Relaxed surfaces of KEuCo4P4 (Cmmm)

Miller indices refer to the conventional cell with roughly a = 5.2 Å, b = 11.9 Å, c = 5.2 Å. A slab's termination, or an adsorbate's site, needn't be the most stable one. Unless it was free, the lattice is the bulk crystal's, which may come from another functional.

A (010) slab (16 Co, 4 Eu, 4 K and 16 P atoms, net moment 31.2 μB), relaxed in RPBE:
40
Lattice="5.3037 0 0 0 10.6413 0 0 0 27.7271" pbc="T T F"
K 0 0.311 7.608
Eu 2.652 7.859 8.285
P 0 2.69 9.642
P 0 7.965 9.569
P 2.652 10.593 9.579
P 2.652 5.319 9.654
Co 1.33 1.321 10.78
Co 3.973 1.321 10.78
Co 1.327 3.983 10.831
Co 3.977 3.983 10.831
Co 1.306 6.64 10.848
Co 3.997 6.64 10.848
Co 1.313 9.301 10.813
Co 3.99 9.301 10.813
P 0 0.018 11.985
P 2.652 2.635 11.984
P 0 5.288 12.043
P 2.652 7.976 11.993
Eu 0 2.646 13.846
K 2.652 5.309 13.874
Eu 0 7.967 13.881
K 2.652 10.63 13.853
P 2.652 2.656 15.734
P 0 5.338 15.742
P 2.652 7.956 15.743
P 0 10.608 15.685
Co 1.306 1.319 16.879
Co 3.997 1.319 16.879
Co 1.313 3.98 16.914
Co 3.99 3.98 16.914
Co 1.33 6.641 16.947
Co 3.973 6.641 16.947
Co 1.327 9.303 16.896
Co 3.977 9.303 16.896
P 2.652 5.273 18.149
P 0 8.01 18.085
P 2.652 10.639 18.073
P 0 2.644 18.158
Eu 2.652 2.538 19.442
K 0 5.632 20.119

A (010) slab with N added as an adsorbate (16 Co, 4 Eu, 4 K, 1 N and 16 P atoms, net moment 29.9 μB), relaxed in RPBE with the first 26 atoms held:
41
Lattice="5.3037 0 0 0 10.6413 0 0 0 27.7271" pbc="T T F"
K 0 0.311 6.358
Eu 2.652 7.859 7.035
P 0 7.965 8.319
P 2.652 10.593 8.329
P 0 2.69 8.392
P 2.652 5.319 8.404
Co 1.33 1.321 9.53
Co 3.973 1.321 9.53
Co 1.327 3.983 9.581
Co 3.977 3.983 9.581
Co 1.306 6.64 9.598
Co 3.997 6.64 9.598
Co 1.313 9.301 9.563
Co 3.99 9.301 9.563
P 0 0.018 10.735
P 2.652 2.635 10.734
P 2.652 7.976 10.743
P 0 5.288 10.793
Eu 0 2.646 12.596
K 2.652 5.309 12.624
Eu 0 7.967 12.631
K 2.652 10.63 12.603
P 0 10.608 14.435
P 2.652 2.656 14.484
P 0 5.338 14.492
P 2.652 7.956 14.493
Co 1.301 1.329 15.637
Co 4.003 1.329 15.637
Co 1.31 3.973 15.656
Co 3.994 3.973 15.656
Co 1.329 6.642 15.699
Co 3.975 6.642 15.699
Co 1.324 9.302 15.65
Co 3.98 9.302 15.65
P 2.652 0.005 16.811
P 0 8.008 16.846
P 0 2.652 16.928
P 2.652 5.262 16.881
Eu 2.652 2.504 18.297
N 0 2.747 18.553
K 0 5.544 18.837

A (010) slab with N added as an adsorbate (16 Co, 4 Eu, 4 K, 1 N and 16 P atoms, net moment 29.9 μB), relaxed in RPBE with the first 26 atoms held:
41
Lattice="5.3037 0 0 0 10.6413 0 0 0 27.7271" pbc="T T F"
K 0 0.311 6.358
Eu 2.652 7.859 7.035
P 0 7.965 8.319
P 2.652 10.593 8.329
P 0 2.69 8.392
P 2.652 5.319 8.404
Co 1.33 1.321 9.53
Co 3.973 1.321 9.53
Co 1.327 3.983 9.581
Co 3.977 3.983 9.581
Co 1.306 6.64 9.598
Co 3.997 6.64 9.598
Co 1.313 9.301 9.563
Co 3.99 9.301 9.563
P 0 0.018 10.735
P 2.652 2.635 10.734
P 2.652 7.976 10.743
P 0 5.288 10.793
Eu 0 2.646 12.596
K 2.652 5.309 12.624
Eu 0 7.967 12.631
K 2.652 10.63 12.603
P 0 10.608 14.435
P 2.652 2.656 14.484
P 0 5.338 14.492
P 2.652 7.956 14.493
Co 1.311 1.317 15.631
Co 3.992 1.317 15.631
Co 1.329 9.307 15.647
Co 3.974 9.307 15.647
Co 1.323 3.984 15.652
Co 3.981 3.984 15.652
Co 1.337 6.632 15.708
Co 3.967 6.632 15.708
P 2.652 -0.001 16.832
P 0 7.995 16.819
P 0 2.65 16.881
P 2.652 5.292 16.949
Eu 2.652 2.636 18.236
N 2.652 4.964 18.54
K 0 5.763 19.036
